Relaxed structures from a DFT study of the Si adatom on Rh/Si-terminated MnP-type RhSi(010)

They can include metastable forms and reference structures, such as a clean host or a free molecule. Learned potentials proposed many of the starting structures, and made any amorphous part.

A slab (Rh48Si49), relaxed in r2SCAN with the first 32 atoms held:
97
Lattice="11.0889 6.3786 0 0 12.7571 0 0 0 23" pbc="T T F"
Si 1.019 2.826 6.5
Rh 2.784 4.481 6.5
Rh 0.011 5.087 6.5
Rh 5.556 5.087 6.5
Si 3.791 6.741 6.5
Si 9.336 6.741 6.5
Si 1.019 9.205 6.5
Si 6.563 9.205 6.5
Rh 2.784 10.86 6.5
Rh 8.328 10.86 6.5
Rh 0.011 11.465 6.5
Rh 5.556 11.465 6.5
Si 3.791 13.12 6.5
Si 9.336 13.12 6.5
Si 6.563 15.584 6.5
Rh 8.328 17.238 6.5
Rh 2.761 1.897 8.045
Si 4.525 3.552 8.045
Si 1.753 6.016 8.045
Si 7.298 6.016 8.045
Rh 5.533 7.671 8.045
Rh 11.077 7.67 8.045
Rh 2.761 8.276 8.045
Rh 8.305 8.276 8.045
Si 4.525 9.931 8.045
Si 10.07 9.931 8.045
Si 1.753 12.394 8.045
Si 7.298 12.394 8.045
Rh 5.533 14.049 8.045
Rh 11.077 14.049 8.045
Rh 8.305 14.655 8.045
Si 10.07 16.309 8.045
Si 1.027 2.832 9.609
Rh 2.792 4.483 9.602
Rh 0.013 5.088 9.579
Rh 5.566 5.085 9.577
Si 3.797 6.731 9.589
Si 9.341 6.725 9.603
Si 1.015 9.217 9.605
Si 6.567 9.224 9.595
Rh 2.79 10.863 9.576
Rh 8.332 10.861 9.586
Rh 0.022 11.462 9.59
Rh 5.56 11.472 9.58
Si 3.792 13.118 9.618
Si 9.337 13.118 9.615
Si 6.566 15.588 9.613
Rh 8.339 17.232 9.58
Rh 2.756 1.907 11.146
Si 1.721 6.004 11.131
Si 7.295 5.985 11.14
Rh 11.074 7.648 11.112
Rh 5.531 7.653 11.108
Rh 2.752 8.318 11.105
Rh 8.296 8.281 11.101
Si 10.061 9.937 11.133
Si 4.522 9.965 11.14
Si 7.289 12.386 11.145
Rh 5.524 14.04 11.133
Rh 11.07 14.041 11.12
Rh 8.291 14.671 11.123
Si 10.068 16.312 11.148
Si 4.544 3.562 11.159
Si 1.76 12.362 11.161
Si 3.801 6.778 12.572
Si 1.031 2.819 12.714
Rh 2.8 4.517 12.731
Si 9.351 6.736 12.702
Si 6.571 9.207 12.713
Si 9.346 13.117 12.727
Rh 0 5.045 12.763
Rh 5.538 5.043 12.804
Si 1.063 9.176 12.787
Rh 2.78 10.867 12.834
Rh 8.315 10.884 12.768
Rh 0.015 11.428 12.771
Rh 5.545 11.432 12.792
Si 3.81 13.126 12.755
Si 6.538 15.586 12.773
Rh 8.317 17.265 12.789
Rh 8.211 8.252 14.048
Rh 2.668 1.881 14.09
Rh 5.453 7.575 14.134
Rh 10.994 7.686 14.065
Si 4.521 9.751 14.114
Si 10.015 9.784 14.113
Si 7.254 12.536 14.132
Rh 11.019 14.048 14.089
Rh 5.456 14.066 14.118
Rh 8.24 14.633 14.072
Si 10.042 16.163 14.129
Si 1.636 6.076 14.164
Si 7.322 6.133 14.159
Rh 2.752 8.15 14.15
Si 1.7 12.518 14.151
Si 4.463 3.425 14.367
Si 4.059 5.744 14.867

A slab (Rh48Si49), relaxed in r2SCAN with the first 32 atoms held:
97
Lattice="11.0889 6.3786 0 0 12.7571 0 0 0 23" pbc="T T F"
Si 1.019 2.826 6.5
Rh 2.784 4.481 6.5
Rh 0.011 5.087 6.5
Rh 5.556 5.087 6.5
Si 3.791 6.741 6.5
Si 9.336 6.741 6.5
Si 1.019 9.205 6.5
Si 6.563 9.205 6.5
Rh 2.784 10.86 6.5
Rh 8.328 10.86 6.5
Rh 0.011 11.465 6.5
Rh 5.556 11.465 6.5
Si 3.791 13.12 6.5
Si 9.336 13.12 6.5
Si 6.563 15.584 6.5
Rh 8.328 17.238 6.5
Rh 2.761 1.897 8.045
Si 4.525 3.552 8.045
Si 1.753 6.016 8.045
Si 7.298 6.016 8.045
Rh 5.533 7.671 8.045
Rh 11.077 7.67 8.045
Rh 2.761 8.276 8.045
Rh 8.305 8.276 8.045
Si 4.525 9.931 8.045
Si 10.07 9.931 8.045
Si 1.753 12.394 8.045
Si 7.298 12.394 8.045
Rh 5.533 14.049 8.045
Rh 11.077 14.049 8.045
Rh 8.305 14.655 8.045
Si 10.07 16.309 8.045
Si 1.023 2.835 9.607
Rh 2.792 4.48 9.577
Rh 0.02 5.087 9.587
Rh 5.561 5.084 9.593
Si 3.793 6.733 9.608
Si 9.342 6.734 9.607
Si 1.025 9.212 9.607
Si 6.566 9.214 9.608
Rh 2.792 10.861 9.593
Rh 8.338 10.858 9.582
Rh 0.019 11.465 9.582
Rh 5.564 11.466 9.583
Si 3.797 13.117 9.607
Si 9.34 13.111 9.607
Si 6.568 15.592 9.604
Rh 8.336 17.236 9.584
Rh 2.749 1.913 11.127
Si 4.512 3.561 11.147
Si 1.749 6 11.135
Si 7.298 6.011 11.134
Rh 5.523 7.657 11.12
Rh 11.068 7.658 11.118
Rh 2.753 8.286 11.124
Rh 8.296 8.289 11.114
Si 4.528 9.94 11.14
Si 10.069 9.937 11.139
Si 1.749 12.393 11.138
Si 7.295 12.378 11.14
Rh 5.533 14.042 11.111
Rh 11.071 14.035 11.115
Rh 8.296 14.66 11.115
Si 10.061 16.314 11.134
Si 1.041 2.821 12.741
Si 3.802 6.745 12.727
Si 9.353 6.741 12.726
Si 1.032 9.205 12.723
Si 6.582 9.206 12.727
Rh 0.007 11.437 12.746
Si 3.825 13.146 12.722
Si 9.352 13.118 12.715
Si 6.543 15.589 12.735
Rh 2.774 4.499 12.769
Rh 0.015 5.057 12.762
Rh 5.552 5.071 12.75
Rh 2.79 10.893 12.754
Rh 8.335 10.881 12.764
Rh 5.56 11.445 12.765
Rh 8.319 17.261 12.76
Si 1.713 6.152 14.125
Si 7.269 6.15 14.122
Rh 5.466 7.694 14.075
Rh 11.028 7.69 14.077
Rh 2.689 8.258 14.076
Rh 8.247 8.255 14.071
Si 4.49 9.802 14.125
Si 10.046 9.799 14.129
Si 1.712 12.516 14.101
Si 7.276 12.498 14.126
Rh 10.998 14.071 14.073
Rh 8.207 14.617 14.065
Si 10.014 16.166 14.102
Rh 2.745 1.852 14.182
Si 4.5 3.569 14.212
Rh 5.476 14.049 14.156
Si 4.281 14.808 16.007

A slab (Rh48Si49), relaxed in r2SCAN with the first 32 atoms held:
97
Lattice="11.0889 6.3786 0 0 12.7571 0 0 0 23" pbc="T T F"
Si 1.019 2.826 6.5
Rh 2.784 4.481 6.5
Rh 0.011 5.087 6.5
Rh 5.556 5.087 6.5
Si 3.791 6.741 6.5
Si 9.336 6.741 6.5
Si 1.019 9.205 6.5
Si 6.563 9.205 6.5
Rh 2.784 10.86 6.5
Rh 8.328 10.86 6.5
Rh 0.011 11.465 6.5
Rh 5.556 11.465 6.5
Si 3.791 13.12 6.5
Si 9.336 13.12 6.5
Si 6.563 15.584 6.5
Rh 8.328 17.238 6.5
Rh 2.761 1.897 8.045
Si 4.525 3.552 8.045
Si 1.753 6.016 8.045
Si 7.298 6.016 8.045
Rh 5.533 7.671 8.045
Rh 11.077 7.67 8.045
Rh 2.761 8.276 8.045
Rh 8.305 8.276 8.045
Si 4.525 9.931 8.045
Si 10.07 9.931 8.045
Si 1.753 12.394 8.045
Si 7.298 12.394 8.045
Rh 5.533 14.049 8.045
Rh 11.077 14.049 8.045
Rh 8.305 14.655 8.045
Si 10.07 16.309 8.045
Si 1.024 2.837 9.589
Rh 2.794 4.482 9.577
Rh 0.02 5.086 9.602
Rh 5.567 5.093 9.58
Si 3.793 6.737 9.613
Si 9.332 6.729 9.605
Si 1.02 9.207 9.618
Si 6.565 9.207 9.615
Rh 2.788 10.852 9.58
Rh 8.331 10.858 9.579
Rh 0.019 11.463 9.575
Rh 5.56 11.464 9.586
Si 3.795 13.101 9.595
Si 9.344 13.114 9.609
Si 6.57 15.6 9.603
Rh 8.339 17.241 9.59
Rh 2.758 1.914 11.107
Si 4.522 3.582 11.14
Si 7.296 6.013 11.149
Rh 11.069 7.628 11.104
Rh 5.518 7.654 11.123
Rh 2.751 8.285 11.133
Rh 8.297 8.285 11.121
Si 4.517 9.938 11.145
Si 10.038 9.942 11.131
Si 1.75 12.36 11.14
Si 7.289 12.388 11.133
Rh 5.524 14.043 11.101
Rh 11.073 14.04 11.146
Rh 8.302 14.677 11.113
Si 1.772 6.006 11.159
Si 10.077 16.342 11.161
Si 1.029 2.79 12.571
Rh 0.029 5.05 12.732
Si 6.575 9.207 12.727
Si 3.8 13.117 12.712
Si 9.348 13.127 12.714
Si 6.58 15.589 12.701
Rh 2.766 4.524 12.803
Rh 5.546 5.06 12.788
Si 3.766 6.739 12.772
Si 9.38 6.771 12.789
Si 1.039 9.2 12.756
Rh 2.773 10.892 12.792
Rh 8.318 10.901 12.763
Rh 5.544 11.44 12.768
Rh 0.009 11.458 12.835
Rh 8.333 17.276 12.771
Rh 5.44 14.073 14.046
Rh 2.681 1.993 14.133
Si 7.27 6.161 14.129
Rh 5.468 7.691 14.071
Rh 2.685 8.258 14.117
Rh 8.247 8.277 14.091
Si 4.482 9.788 14.132
Si 7.243 12.541 14.112
Si 1.75 12.575 14.113
Rh 10.987 14.064 14.088
Rh 8.223 14.639 14.065
Si 4.551 3.434 14.159
Rh 11.07 7.797 14.15
Si 9.952 9.87 14.163
Si 10.018 16.184 14.151
Si 1.692 6.141 14.367
Si 1.288 3.821 14.865
